Relaxed structures from a DFT study of these cases:
- an O vacancy with added N near the interface of amorphous HfO2 on amorphous In2O3
- an O vacancy near the interface of amorphous HfO2 on amorphous In2O3

They can include metastable forms and reference structures, such as a clean host or a free molecule. Learned potentials proposed many of the starting structures, and made any amorphous part.

A periodic cell (Hf40In52NO157, charge +2, net moment 1 μB), relaxed in r2SCAN:
250
Lattice="11 0 0 0 11 0 0 0 26.2338" pbc="T T T"
O 10.88 9.471 0.017
Hf 7.715 8.139 0.205
O 5.852 9.474 0.241
Hf 5.574 5.479 0.341
O 9.526 7.154 0.292
O 10.983 4.545 0.445
In 1.846 5.618 0.493
In 9.799 0.194 0.617
O 1.077 0.783 0.555
O 3.885 6.446 0.567
O 7.728 0.867 0.725
O 2.709 3.638 0.982
O 2.728 9.564 1.182
In 0.755 2.807 1.284
In 5.753 0.339 1.382
In 4.387 8.3 1.423
O 3.792 1.236 1.58
O 6.478 7.211 1.654
O 8.642 9.354 1.672
O 9.899 1.947 1.866
In 10.655 8.353 1.906
In 7.936 2.877 2.036
O 5.573 4.598 2.116
O 1.459 7.163 2.094
In 2.133 0.145 2.458
O 6.114 2.007 2.636
In 4.19 3.041 2.697
O 8.264 4.773 2.936
O 1.075 5.038 2.872
O 0.208 10.186 3.059
O 1.392 2.029 3.217
O 5.609 10.146 3.208
In 7.47 9.168 3.35
O 4.255 7.519 3.412
In 6.513 5.925 3.453
In 10.126 5.375 3.589
O 10.036 7.49 3.754
In 10.299 1.451 3.891
In 2.45 6.456 3.874
O 8.263 2.048 4.1
O 3.507 4.493 4.173
O 7.177 7.556 4.513
O 2.662 10.575 4.498
In 6.345 0.958 4.568
O 4.353 1.988 4.645
O 10.476 3.473 4.631
In 1.589 3.63 4.654
In 4.232 9.068 4.867
O 7.887 10.454 4.923
In 0.779 9.597 5.044
O 2.238 8.065 5.304
O 6.433 4.98 5.409
In 8.302 3.579 5.553
O 1.313 5.583 5.597
O 10.699 0.487 5.669
O 9.254 5.479 5.66
In 8.962 7.51 5.681
In 4.809 3.692 5.827
In 3.194 0.866 6.137
O 6.692 2.36 6.242
O 5.088 10.672 6.166
O 1.818 2.549 6.417
O 10.351 8.907 6.473
O 4.614 7.889 6.639
In 8.975 10.566 6.657
In 10.777 4.952 7.033
In 2.643 6.736 7.034
In 6.022 6.311 7.147
O 4.189 5.173 7.24
O 7.57 7.861 7.2
O 9.637 3.106 7.378
In 0.329 1.571 7.525
O 4.199 2.313 7.469
O 1.867 10.875 7.591
In 5.984 1.328 7.888
In 5.715 9.295 7.889
O 7.392 10.729 8.088
O 1.586 5.024 8.152
O 10.088 6.485 8.292
O 10.105 0.102 8.389
In 2.961 3.587 8.549
O 7.285 5.105 8.587
O 1.697 7.702 8.6
In 0.349 9.259 8.577
O 4.696 10.909 9.018
In 8.26 7.138 9.096
O 5.924 7.599 9.116
In 8.684 3.455 9.322
O 1.499 2.137 9.352
In 2.647 0.306 9.59
O 6.618 2.328 9.623
In 0.7 6.06 9.718
O 9.541 8.848 9.695
O 10.442 4.336 9.921
In 8.607 10.782 9.999
O 4.037 4.138 10.197
In 6.025 4.443 10.168
O 1.311 9.975 10.45
O 9.317 1.776 10.631
In 5.572 0.768 10.882
O 6.656 9.959 10.879
In 0.334 2.87 11.063
O 7.909 7.272 11.191
In 5.648 7.954 11.165
O 3.592 1.074 11.332
O 7.824 4.223 11.286
O 3.536 7.413 11.303
O 1.657 4.706 11.503
O 0.435 7.136 11.452
O 5.718 5.856 11.727
In 9.668 8.257 11.805
In 1.954 8.596 11.877
In 3.64 5.389 11.955
O 9.002 10.27 12.081
In 8.259 2.554 12.432
O 6.705 1.154 12.551
O 0.965 1.609 12.73
In 7.658 5.81 12.73
O 10.211 3.668 12.85
In 0.234 5.482 12.929
In 3.042 2.22 12.984
O 4.419 3.701 13.132
O 5.761 8.606 13.193
In 7.143 10.169 13.215
In 10.507 0.02 13.27
O 0.164 9.051 13.293
O 9.492 6.744 13.397
O 3.017 9.079 13.611
O 9.267 1.569 14.018
O 7.187 3.485 14.163
O 1.536 4.004 14.234
O 3.985 6.076 14.199
O 3.621 1.054 14.595
Hf 0.1 2.675 14.601
O 6.748 6.007 14.582
O 0.821 6.522 14.672
Hf 4.46 8.08 14.711
O 8.655 9.146 14.686
Hf 5.38 4.34 14.816
In 2.215 10.487 14.854
N 6.829 0.369 15.096
O 0.486 0.569 15.129
Hf 10.337 7.926 15.06
Hf 2.398 5.517 15.525
Hf 7.927 2.255 15.632
O 9.679 3.665 15.659
O 1.058 8.863 15.804
O 3.569 3.88 15.939
O 6.014 8.36 15.92
O 3.77 9.807 16.142
Hf 4.878 0.689 16.168
O 5.884 2.67 16.278
O 9.256 6.524 16.26
O 3.215 7.254 16.299
Hf 7.131 6.855 16.423
Hf 8.161 10.12 16.424
O 9.186 0.864 16.579
O 0.907 2.489 16.598
O 5.674 5.398 16.711
O 10.146 9.345 16.83
Hf 9.398 4.756 17.312
Hf 0.113 0.839 17.421
O 1.717 5.102 17.38
O 6.318 10.772 17.359
O 8.037 3.254 17.496
Hf 2.33 8.584 17.485
O 3.649 1.234 17.644
Hf 2.574 3.176 17.665
O 7.894 8.423 17.678
O 1.518 10.449 17.892
Hf 6.237 4.029 18.005
O 7.65 5.66 18.234
O 0.701 7.549 18.192
O 4.401 3.493 18.571
O 10.615 4.489 18.816
Hf 9.955 8.633 18.821
O 8.541 10.399 18.779
O 10.09 1.598 19.046
O 1.505 1.721 18.967
Hf 6.61 9.724 19.053
O 3.235 9.105 19.235
Hf 2.954 0.219 19.385
Hf 1.225 5.859 19.392
O 5.894 7.896 19.385
O 3.162 6.352 19.551
O 2.149 3.941 19.659
O 5.029 10.813 19.829
O 9.085 7.218 19.89
O 6.159 4.483 20.093
Hf 0.249 2.962 20.153
Hf 7.172 6.418 20.216
O 10.519 9.902 20.26
Hf 8.967 0.603 20.426
Hf 4.115 3.686 20.541
Hf 4.072 7.7 20.54
O 7.239 1.803 20.595
O 0.531 7.424 20.698
O 3.678 1.721 20.794
O 7.22 10.231 21.015
O 0.303 4.92 21.214
O 1.948 10.76 21.208
O 8.46 5.142 21.281
O 9.604 2.49 21.355
Hf 5.657 0.783 21.52
O 5.511 6.657 21.511
Hf 7.484 3.493 21.826
Hf 0.868 9.112 21.753
Hf 9.922 6.536 21.856
O 1.114 2.477 22.004
O 3.222 4.739 22.002
O 7.836 7.583 21.999
O 5.403 2.849 22.147
O 2.815 8.07 22.064
O 9.343 0.118 22.371
O 10.037 8.525 22.663
O 4.282 10.915 22.706
Hf 2.491 1.054 22.82
Hf 8.065 9.553 22.87
Hf 1.339 4.436 23.032
O 6.489 4.776 23.203
Hf 10.256 1.774 23.287
O 0.661 6.446 23.251
Hf 6.523 6.792 23.389
O 6.807 0.31 23.493
O 8.24 2.781 23.516
Hf 4.477 4.386 23.623
O 6.176 8.821 23.62
O 0.83 0.573 23.803
O 3.031 2.807 23.819
O 1.184 9.013 23.845
O 9.218 6.267 23.913
O 10.793 3.634 24.038
O 4.591 6.421 23.983
Hf 2.655 7.301 24.019
O 2.519 5.213 24.536
Hf 5.049 10.293 24.513
Hf 10.491 7.851 24.701
O 8.588 9 24.799
O 3.153 0.392 24.87
O 3.556 8.891 24.942
O 9.38 1.107 25.018
Hf 7.452 1.76 25.086
In 9.407 4.718 25.326
O 6.902 6.545 25.435
O 4.995 3.878 25.524
O 5.503 1.119 25.56
O 1.306 7.359 25.642
Hf 1.807 10.045 25.578
In 3.586 2.215 25.862
O 7.847 3.579 26.181

A periodic cell (Hf40In52NO157, charge +4, net moment 1 μB), relaxed in r2SCAN:
250
Lattice="11 0 0 0 11 0 0 0 26.2338" pbc="T T T"
O 10.871 9.526 0
O 9.519 7.179 0.246
Hf 7.705 8.197 0.207
O 5.857 9.503 0.223
Hf 5.603 5.493 0.32
O 10.98 4.603 0.422
In 1.816 5.703 0.548
O 3.909 6.463 0.52
In 9.818 0.268 0.634
O 1.071 0.844 0.568
O 7.715 0.929 0.738
O 2.712 3.696 0.992
O 2.805 9.671 1.149
In 5.724 0.361 1.383
In 0.753 2.925 1.415
In 4.359 8.305 1.395
O 3.775 1.284 1.583
O 6.5 7.231 1.632
O 8.674 9.387 1.639
O 9.902 2.007 1.912
In 10.729 8.337 1.878
In 7.913 2.871 2.033
O 5.598 4.61 2.089
O 1.489 7.212 2.074
In 2.132 0.157 2.475
O 6.099 2.014 2.664
In 4.209 3.068 2.683
O 0.972 4.704 2.915
O 0.212 10.167 3.054
O 8.194 4.684 3.167
O 5.606 10.141 3.189
O 1.341 1.937 3.302
In 7.487 9.188 3.292
O 4.306 7.421 3.376
In 6.322 6.021 3.458
In 10.136 5.357 3.584
In 2.379 6.398 3.741
O 9.976 7.463 3.693
In 10.281 1.442 3.95
O 8.249 1.969 4.086
O 3.514 4.488 4.145
O 7.089 7.62 4.496
O 2.689 10.528 4.5
In 6.346 0.921 4.586
O 4.346 1.967 4.648
In 1.61 3.562 4.641
In 4.254 9.005 4.812
O 10.429 3.43 4.908
O 7.917 10.404 4.918
In 0.798 9.539 4.997
O 2.257 8.01 5.223
In 8.149 3.702 5.29
O 6.342 5.034 5.393
O 1.314 5.562 5.528
In 8.895 7.546 5.576
O 10.754 0.444 5.705
O 9.204 5.526 5.676
In 4.792 3.654 5.819
In 3.242 0.821 6.123
O 5.122 10.629 6.116
O 6.705 2.408 6.236
O 1.891 2.538 6.451
O 10.37 8.831 6.457
O 4.609 7.865 6.62
In 9.031 10.54 6.626
In 10.789 4.778 6.822
In 2.636 6.674 6.906
O 4.133 5.134 7.197
In 5.975 6.286 7.159
O 7.564 7.866 7.183
In 0.377 1.556 7.549
O 4.25 2.25 7.503
O 1.929 10.837 7.604
O 9.859 3.075 7.702
In 5.751 9.331 7.79
In 6.091 1.393 7.959
O 7.466 10.76 8.045
O 1.497 4.942 8.118
O 10.19 0.028 8.393
In 2.945 3.558 8.467
O 9.859 5.922 8.479
O 1.659 7.623 8.481
In 0.482 9.305 8.499
O 7.23 5.131 8.613
In 8.25 7.168 9.037
O 4.795 10.864 9.037
O 5.876 7.639 9.067
O 1.56 2.069 9.384
In 9.07 3.972 9.42
In 2.774 0.275 9.564
In 0.649 6.12 9.574
O 9.716 8.675 9.63
O 6.52 2.224 9.82
In 8.739 10.808 9.92
O 4.082 4.307 10.013
In 6.11 4.291 10.17
O 1.484 9.855 10.39
O 9.422 1.824 10.623
O 10.727 4.526 10.615
O 6.859 10.008 10.787
In 5.596 0.713 10.988
In 0.409 2.601 11.128
In 5.825 7.829 11.065
O 7.97 7.224 11.166
O 7.943 4.209 11.283
O 3.606 0.956 11.392
O 0.705 6.966 11.489
In 9.829 8.118 11.716
O 5.798 5.748 11.754
O 1.988 3.961 11.922
In 3.731 5.12 11.897
O 3.696 7.3 11.939
In 2.009 8.6 11.917
O 9.265 10.207 11.93
In 8.33 2.486 12.372
O 6.779 1.049 12.735
In 0.262 5.268 12.816
In 7.683 5.747 12.822
O 0.909 1.393 12.898
In 2.987 2.239 12.929
In 7.39 10.057 12.913
O 10.222 3.495 13.024
O 5.91 8.618 12.971
O 4.691 3.416 13.072
O 9.524 6.694 13.347
O 0.213 8.931 13.302
In 10.414 10.872 13.51
O 3.135 9.158 13.593
O 3.849 5.667 14.043
Hf 4.412 7.635 13.996
O 9.124 1.492 14.113
O 7.351 3.88 14.206
O 1.525 3.918 14.431
O 6.345 6.466 14.54
O 3.49 1.101 14.632
O 8.754 9.459 14.608
Hf 0.16 2.572 14.669
O 0.793 6.375 14.664
Hf 5.322 4.221 14.78
In 2.202 10.437 14.873
Hf 10.499 7.878 15.058
O 0.432 0.484 15.316
O 5.532 9.165 15.324
N 5.964 10.249 15.256
Hf 2.397 5.456 15.537
Hf 8.077 2.457 15.619
O 9.731 3.655 15.752
O 1.137 8.818 15.76
O 3.429 7.311 15.945
O 5.994 2.514 15.995
O 3.621 3.776 15.985
O 9.1 6.433 16.134
Hf 4.623 0.926 16.273
Hf 7.127 6.758 16.402
O 3.538 10.108 16.522
Hf 8.344 10.074 16.544
O 9.126 0.912 16.608
O 0.921 2.509 16.683
O 5.751 5.268 16.676
O 9.871 8.902 16.94
O 6.346 10.98 17.127
O 7.056 8.538 17.178
Hf 2.426 8.579 17.3
Hf 9.395 4.804 17.371
O 1.851 5.168 17.427
Hf 0.11 0.897 17.539
O 8.028 3.305 17.537
O 3.503 1.347 17.767
Hf 2.535 3.217 17.764
Hf 6.278 4.077 18.146
O 0.841 7.47 18.141
O 1.196 10.289 18.133
O 7.647 5.739 18.238
O 4.442 3.505 18.584
O 8.488 10.241 18.72
O 10.674 4.552 18.794
O 1.418 1.716 19.044
O 9.981 1.668 19.049
Hf 10.331 8.68 18.993
Hf 6.478 9.809 18.97
O 3.222 9.082 19.193
Hf 2.852 0.169 19.438
Hf 1.297 5.903 19.423
O 5.887 8.004 19.432
O 3.244 6.301 19.631
O 2.14 3.944 19.691
O 4.977 10.917 19.735
O 9.05 7.402 19.769
O 6.149 4.605 20.12
Hf 0.188 3.017 20.198
Hf 7.182 6.557 20.267
Hf 8.898 0.614 20.427
O 10.484 10.079 20.412
O 7.188 1.893 20.543
Hf 4.1 3.733 20.57
O 0.482 7.601 20.605
Hf 4.051 7.753 20.573
O 3.638 1.757 20.803
O 7.157 10.303 20.941
O 0.303 5.018 21.192
O 8.481 5.218 21.232
O 1.961 10.788 21.235
O 9.549 2.545 21.359
Hf 5.617 0.852 21.504
O 5.517 6.76 21.528
Hf 7.482 3.563 21.822
Hf 9.912 6.615 21.878
Hf 0.87 9.203 21.862
O 1.082 2.554 22
O 3.204 4.787 22.005
O 7.85 7.642 21.985
O 5.385 2.907 22.129
O 2.772 8.113 22.072
O 9.217 0.227 22.385
O 10.02 8.608 22.68
O 4.255 10.958 22.68
Hf 2.478 1.135 22.833
Hf 8.017 9.63 22.879
Hf 1.318 4.504 23.047
O 6.471 4.848 23.157
O 0.652 6.537 23.201
Hf 10.21 1.842 23.303
Hf 6.525 6.854 23.411
O 6.755 0.374 23.467
O 8.186 2.84 23.519
Hf 4.457 4.451 23.631
O 6.147 8.882 23.583
O 0.777 0.607 23.721
O 2.994 2.877 23.823
O 9.206 6.326 23.873
O 1.19 9.078 23.884
O 10.742 3.718 24.006
O 4.595 6.474 23.989
Hf 2.651 7.355 24.051
O 2.506 5.276 24.524
Hf 5.026 10.351 24.504
Hf 10.476 7.927 24.711
O 3.118 0.462 24.835
O 8.551 9.054 24.778
O 3.556 8.947 24.945
O 9.35 1.177 25.03
Hf 7.418 1.833 25.107
In 9.395 4.817 25.353
O 6.923 6.579 25.423
O 5.006 3.894 25.498
O 5.478 1.153 25.567
O 1.285 7.399 25.623
Hf 1.809 10.114 25.626
In 3.544 2.267 25.876
O 7.824 3.658 26.2

A periodic cell (Hf40In52NO157, charge +2, net moment 1 μB), relaxed in r2SCAN:
250
Lattice="11 0 0 0 11 0 0 0 26.2338" pbc="T T T"
O 10.88 9.531 0.004
O 9.522 7.186 0.246
Hf 7.713 8.197 0.195
O 5.858 9.516 0.241
Hf 5.598 5.51 0.294
O 10.966 4.603 0.412
In 1.808 5.7 0.521
O 3.9 6.471 0.51
In 9.823 0.27 0.638
O 1.061 0.854 0.579
O 7.72 0.931 0.743
O 2.701 3.702 0.988
O 2.792 9.68 1.149
In 5.72 0.378 1.387
In 0.742 2.931 1.415
In 4.346 8.314 1.377
O 3.767 1.296 1.589
O 6.495 7.235 1.62
O 8.671 9.39 1.641
O 9.893 2.013 1.923
In 10.727 8.338 1.869
In 7.907 2.88 2.024
O 5.583 4.624 2.069
O 1.482 7.204 2.057
In 2.119 0.165 2.472
O 6.091 2.032 2.666
In 4.2 3.083 2.679
O 0.958 4.702 2.908
O 0.203 10.167 3.055
O 8.183 4.691 3.158
O 5.6 10.164 3.198
O 1.328 1.941 3.308
In 7.477 9.206 3.288
In 6.322 6.024 3.441
O 4.293 7.441 3.363
In 10.126 5.357 3.583
In 2.368 6.406 3.731
O 9.976 7.463 3.687
In 10.265 1.451 3.96
O 8.232 1.981 4.091
O 3.498 4.503 4.138
O 7.088 7.625 4.477
O 2.671 10.542 4.504
In 6.329 0.932 4.593
O 4.325 1.983 4.646
In 1.596 3.57 4.642
In 4.235 9.02 4.805
O 10.413 3.439 4.899
O 7.906 10.414 4.921
In 0.779 9.554 5.007
O 2.238 8.018 5.21
In 8.133 3.705 5.305
O 6.328 5.041 5.38
O 1.289 5.572 5.513
In 8.888 7.552 5.57
O 10.724 0.447 5.712
O 9.19 5.53 5.663
In 4.775 3.668 5.822
In 3.217 0.834 6.134
O 5.098 10.646 6.111
O 6.682 2.413 6.242
O 1.856 2.541 6.45
O 10.353 8.838 6.455
O 4.591 7.883 6.603
In 9.003 10.534 6.65
In 10.769 4.789 6.824
In 2.612 6.685 6.901
O 4.114 5.156 7.181
In 5.96 6.302 7.158
O 7.562 7.874 7.169
O 4.225 2.274 7.494
In 0.344 1.558 7.565
O 1.9 10.854 7.612
O 9.819 3.08 7.674
In 5.717 9.348 7.798
In 6.057 1.397 7.97
O 7.428 10.76 8.05
O 1.484 4.957 8.1
O 10.145 0.04 8.41
In 2.914 3.562 8.483
O 9.847 5.934 8.459
O 1.622 7.633 8.462
In 0.455 9.324 8.533
O 7.209 5.122 8.581
In 8.239 7.17 9.03
O 5.858 7.642 9.031
O 4.752 10.882 9.028
O 1.523 2.083 9.384
In 9.046 3.948 9.423
In 2.745 0.299 9.595
In 0.629 6.119 9.575
O 9.687 8.701 9.64
O 6.492 2.225 9.817
O 4.05 4.319 10.002
In 8.687 10.807 9.975
In 6.082 4.292 10.15
O 1.472 9.863 10.396
O 9.403 1.824 10.636
O 10.707 4.511 10.575
O 6.797 10.022 10.815
In 5.569 0.73 11.025
In 5.775 7.836 11.036
O 7.951 7.216 11.127
In 0.397 2.616 11.168
O 7.926 4.202 11.261
O 3.58 1.029 11.397
O 0.666 6.97 11.47
O 5.782 5.747 11.674
In 9.779 8.138 11.739
O 3.694 7.34 11.849
O 1.963 4.014 11.919
In 3.714 5.174 11.897
In 1.996 8.585 11.926
O 9.161 10.202 11.987
In 8.307 2.5 12.405
O 6.758 1.075 12.746
In 0.237 5.297 12.829
In 7.653 5.751 12.785
O 0.909 1.388 12.907
O 5.915 8.537 12.94
In 2.977 2.283 13.008
O 10.232 3.503 13.011
O 4.675 3.471 13.051
In 7.28 10.071 13.067
O 9.498 6.691 13.326
O 0.224 8.929 13.263
In 10.388 10.849 13.527
O 3.136 9.152 13.594
O 3.828 5.734 14.03
O 9.14 1.499 14.122
Hf 4.444 7.707 14.087
O 7.367 3.788 14.151
O 1.562 3.854 14.421
O 6.35 6.252 14.464
O 3.592 1.069 14.635
O 8.882 9.436 14.62
Hf 0.142 2.567 14.679
O 0.739 6.344 14.692
Hf 5.35 4.232 14.762
In 2.236 10.473 14.865
Hf 10.465 7.926 15.087
O 0.443 0.485 15.31
N 6.319 9.89 15.332
O 5.861 8.616 15.424
Hf 2.388 5.451 15.525
Hf 8.078 2.466 15.638
O 9.735 3.701 15.75
O 1.151 8.837 15.724
O 6.008 2.492 15.998
O 3.639 3.815 15.965
O 3.39 7.25 16.017
O 8.995 6.515 16.1
Hf 4.81 0.651 16.252
Hf 7.011 6.895 16.355
O 3.622 9.977 16.449
Hf 8.244 10.086 16.542
O 9.113 0.921 16.611
O 0.918 2.48 16.682
O 5.724 5.331 16.673
O 9.892 8.954 16.939
Hf 9.36 4.891 17.338
Hf 2.403 8.55 17.28
O 6.415 0.084 17.444
O 1.85 5.104 17.416
Hf 0.094 0.862 17.515
O 8.038 3.362 17.531
O 7.254 8.524 17.471
O 3.592 1.246 17.69
Hf 2.601 3.142 17.69
Hf 6.269 4.102 18.098
O 0.803 7.433 18.094
O 1.214 10.275 18.106
O 7.61 5.787 18.229
O 4.46 3.464 18.569
O 10.636 4.566 18.772
O 8.603 10.265 18.793
O 1.458 1.679 19.015
Hf 10.316 8.71 18.968
Hf 6.57 9.82 19.041
O 10.013 1.677 19.05
O 3.18 9.047 19.184
Hf 2.885 0.15 19.406
Hf 1.298 5.875 19.364
O 5.855 8.011 19.492
O 2.148 3.911 19.647
O 3.251 6.261 19.625
O 9.086 7.389 19.807
O 4.955 10.817 19.851
Hf 0.218 3.014 20.15
O 6.153 4.598 20.094
Hf 7.176 6.56 20.224
Hf 8.945 0.625 20.442
O 10.548 10.086 20.428
Hf 4.099 3.745 20.536
Hf 4.053 7.734 20.549
O 7.214 1.887 20.578
O 0.516 7.598 20.579
O 3.669 1.764 20.786
O 7.203 10.331 21
O 0.315 5.018 21.164
O 8.469 5.233 21.241
O 2.008 10.783 21.246
O 9.584 2.559 21.358
Hf 5.617 0.863 21.493
O 5.512 6.708 21.537
Hf 7.489 3.572 21.819
Hf 9.92 6.632 21.828
Hf 0.899 9.191 21.83
O 1.098 2.552 21.988
O 3.203 4.784 21.996
O 7.842 7.667 21.974
O 5.388 2.935 22.12
O 2.808 8.114 22.083
O 9.263 0.229 22.41
O 4.288 0.004 22.724
O 10.034 8.607 22.665
Hf 2.491 1.141 22.825
Hf 8.04 9.637 22.885
Hf 1.323 4.521 23.013
O 6.496 4.837 23.195
O 0.666 6.55 23.174
Hf 10.238 1.856 23.297
Hf 6.53 6.853 23.379
O 6.796 0.37 23.528
O 8.208 2.843 23.516
Hf 4.469 4.449 23.608
O 6.165 8.883 23.612
O 0.808 0.634 23.761
O 3.018 2.877 23.819
O 9.22 6.338 23.861
O 1.196 9.088 23.874
O 10.758 3.735 23.995
O 4.604 6.471 24
Hf 2.664 7.359 24.043
O 2.502 5.28 24.511
Hf 5.045 10.361 24.522
Hf 10.484 7.926 24.689
O 8.581 9.068 24.789
O 3.132 0.468 24.859
O 9.378 1.205 25.046
O 3.561 8.952 24.954
Hf 7.437 1.823 25.095
In 9.39 4.813 25.323
O 6.93 6.59 25.411
O 4.993 3.908 25.493
O 5.486 1.173 25.585
O 1.281 7.396 25.608
Hf 1.808 10.128 25.606
In 3.549 2.281 25.871
O 7.822 3.666 26.196

A periodic cell (Hf40In52NO157, charge +1, net moment 2 μB), relaxed in r2SCAN:
250
Lattice="11 0 0 0 11 0 0 0 26.2338" pbc="T T T"
O 10.861 9.515 -0.003
Hf 7.7 8.159 0.199
Hf 5.645 5.446 0.32
O 9.511 7.178 0.267
O 5.816 9.479 0.272
O 10.953 4.592 0.413
In 1.814 5.677 0.49
O 3.931 6.404 0.5
O 1.032 0.846 0.58
In 9.8 0.247 0.654
O 7.69 0.917 0.76
O 2.682 3.681 0.995
O 2.762 9.677 1.122
In 4.277 8.269 1.336
In 5.688 0.349 1.407
In 0.719 2.92 1.416
O 3.741 1.28 1.603
O 6.524 7.158 1.611
O 8.65 9.39 1.636
O 9.864 2.005 1.929
In 10.729 8.314 1.856
In 7.875 2.871 2.046
O 1.51 7.196 2.025
O 5.581 4.586 2.108
In 2.089 0.151 2.46
O 6.066 2.005 2.676
In 4.177 3.067 2.694
O 0.943 4.705 2.904
O 0.196 10.14 3.046
O 8.167 4.686 3.172
O 5.596 10.174 3.242
O 1.305 1.937 3.305
O 4.293 7.449 3.346
In 7.481 9.228 3.299
In 6.311 6.026 3.455
In 10.109 5.353 3.584
In 2.359 6.406 3.72
O 9.98 7.458 3.683
In 10.243 1.468 3.97
O 8.209 1.991 4.106
O 3.482 4.512 4.144
O 7.086 7.637 4.468
O 2.663 10.551 4.503
In 6.308 0.94 4.609
In 1.575 3.577 4.637
O 4.308 2.001 4.662
In 4.236 9.033 4.803
O 10.394 3.453 4.89
O 7.891 10.428 4.943
In 0.771 9.562 5.01
O 2.242 8.024 5.186
In 8.12 3.716 5.326
O 6.312 5.059 5.401
O 1.272 5.586 5.504
In 8.878 7.562 5.573
O 10.701 0.451 5.706
O 9.176 5.542 5.666
In 4.749 3.693 5.838
In 3.194 0.848 6.143
O 5.085 10.669 6.143
O 6.661 2.429 6.245
O 1.831 2.539 6.425
O 10.335 8.855 6.445
O 4.581 7.904 6.62
In 8.978 10.54 6.673
In 10.758 4.823 6.829
In 2.608 6.7 6.886
O 4.111 5.183 7.211
In 5.954 6.324 7.193
O 7.554 7.891 7.163
O 4.194 2.308 7.503
In 0.323 1.587 7.552
O 9.785 3.111 7.642
O 1.875 10.876 7.609
In 5.691 9.353 7.843
In 6.027 1.415 7.96
O 1.493 4.959 8.079
O 7.4 10.771 8.097
O 10.117 0.082 8.406
O 1.551 7.656 8.38
O 9.821 5.973 8.474
In 0.423 9.357 8.528
In 2.932 3.596 8.561
O 7.194 5.138 8.601
O 4.704 10.91 9.027
In 8.185 7.209 9.065
O 5.925 7.674 9.095
O 1.498 2.113 9.371
In 9.03 3.973 9.403
In 0.646 6.13 9.54
In 2.692 0.325 9.61
O 9.621 8.778 9.62
O 6.479 2.252 9.793
In 8.644 10.823 10.002
O 4.056 4.306 10.095
In 6.074 4.324 10.193
O 1.425 9.884 10.387
O 10.73 4.479 10.517
O 9.376 1.814 10.628
O 6.67 9.977 10.882
In 5.498 0.755 10.967
In 0.384 2.59 11.172
O 7.95 7.298 11.176
In 5.673 7.899 11.156
O 7.944 4.24 11.255
O 3.591 7.333 11.267
O 3.532 1.123 11.388
O 0.63 7.008 11.389
O 5.807 5.804 11.718
In 9.81 8.179 11.696
O 1.98 4.131 11.902
In 2.053 8.557 11.873
In 3.737 5.332 11.972
O 9.079 10.185 12.042
In 8.319 2.526 12.412
O 6.746 1.125 12.581
In 0.289 5.271 12.704
In 7.717 5.814 12.726
O 0.922 1.387 12.876
In 2.951 2.382 13.045
O 10.252 3.507 12.98
O 4.584 3.646 13.142
In 7.204 10.081 13.074
O 5.855 8.519 13.179
O 0.266 8.946 13.177
O 9.605 6.677 13.281
O 3.158 9.085 13.557
In 10.377 10.808 13.555
O 9.201 1.478 14.066
O 7.272 3.531 14.116
O 4.068 6.048 14.185
O 1.627 3.777 14.429
O 0.952 6.338 14.442
O 3.63 1.059 14.589
O 6.85 6.019 14.595
Hf 0.128 2.552 14.691
Hf 4.523 8.077 14.744
Hf 5.459 4.346 14.795
O 9.014 9.264 14.788
In 2.23 10.451 14.786
N 7.035 0.37 14.881
Hf 10.561 7.757 14.922
O 0.484 0.479 15.263
Hf 2.475 5.462 15.497
Hf 7.972 2.329 15.637
O 9.686 3.644 15.682
O 1.11 8.778 15.7
O 6.155 8.396 15.862
O 3.66 3.88 15.983
O 3.825 9.785 16.09
Hf 4.826 0.713 16.207
O 5.929 2.624 16.224
O 9.353 6.533 16.219
O 3.316 7.203 16.299
Hf 7.219 6.871 16.43
Hf 8.286 10.107 16.545
O 9.118 0.95 16.621
O 0.863 2.438 16.696
O 5.734 5.427 16.705
O 10.197 9.771 17.245
Hf 9.421 4.765 17.31
O 1.711 5.093 17.34
O 6.322 10.759 17.271
Hf 2.285 8.573 17.351
Hf 0.076 0.723 17.511
O 8.024 3.304 17.516
O 3.627 1.234 17.611
Hf 2.538 3.158 17.652
O 8.006 8.416 17.705
O 1.639 10.461 17.868
Hf 6.228 4.06 18.015
O 0.688 7.519 18.132
O 7.688 5.691 18.238
O 4.403 3.447 18.566
O 10.614 4.492 18.817
Hf 10.032 8.63 18.911
O 8.37 10.486 18.881
O 1.485 1.668 19.03
Hf 6.521 9.774 19.049
O 10.051 1.601 19.096
O 3.227 9.06 19.185
Hf 2.911 0.175 19.4
Hf 1.217 5.855 19.361
O 5.88 7.91 19.35
O 2.117 3.92 19.624
O 3.165 6.267 19.571
O 4.983 10.884 19.796
O 9.051 7.229 19.942
O 6.131 4.526 20.073
Hf 0.223 2.957 20.159
Hf 7.155 6.456 20.206
O 10.506 9.971 20.295
Hf 8.892 0.655 20.462
Hf 4.085 3.71 20.524
Hf 4.034 7.687 20.495
O 7.187 1.855 20.626
O 0.478 7.489 20.604
O 3.647 1.745 20.819
O 7.091 10.266 21.077
O 0.292 4.956 21.19
O 1.95 10.755 21.222
O 8.422 5.172 21.305
O 9.561 2.541 21.388
Hf 5.597 0.827 21.523
O 5.487 6.688 21.485
Hf 9.894 6.56 21.845
Hf 0.855 9.124 21.754
Hf 7.449 3.534 21.861
O 1.079 2.496 22.005
O 3.178 4.748 21.986
O 7.792 7.628 22.014
O 2.785 8.085 22.022
O 5.362 2.901 22.153
O 9.277 0.161 22.404
O 10.009 8.556 22.644
O 4.257 10.941 22.721
Hf 2.462 1.09 22.825
Hf 8.016 9.586 22.882
Hf 1.309 4.47 23.017
O 6.447 4.819 23.213
O 0.673 6.507 23.181
Hf 10.215 1.811 23.312
Hf 6.456 6.84 23.366
O 6.773 0.36 23.559
O 8.194 2.834 23.562
Hf 4.43 4.417 23.615
O 6.141 8.863 23.654
O 0.794 0.614 23.814
O 2.983 2.841 23.82
O 1.168 9.066 23.821
O 9.242 6.296 23.9
O 4.532 6.462 23.925
O 10.753 3.681 24.015
Hf 2.618 7.335 23.991
O 2.481 5.248 24.52
Hf 5.014 10.333 24.538
Hf 10.464 7.898 24.679
O 8.571 9.034 24.793
O 3.12 0.444 24.859
O 3.522 8.922 24.935
O 9.343 1.169 25.059
Hf 7.401 1.787 25.112
In 9.373 4.755 25.322
O 6.894 6.577 25.388
O 4.97 3.878 25.499
O 5.453 1.142 25.61
O 1.272 7.395 25.598
Hf 1.769 10.104 25.566
In 3.519 2.255 25.878
O 7.766 3.675 26.225
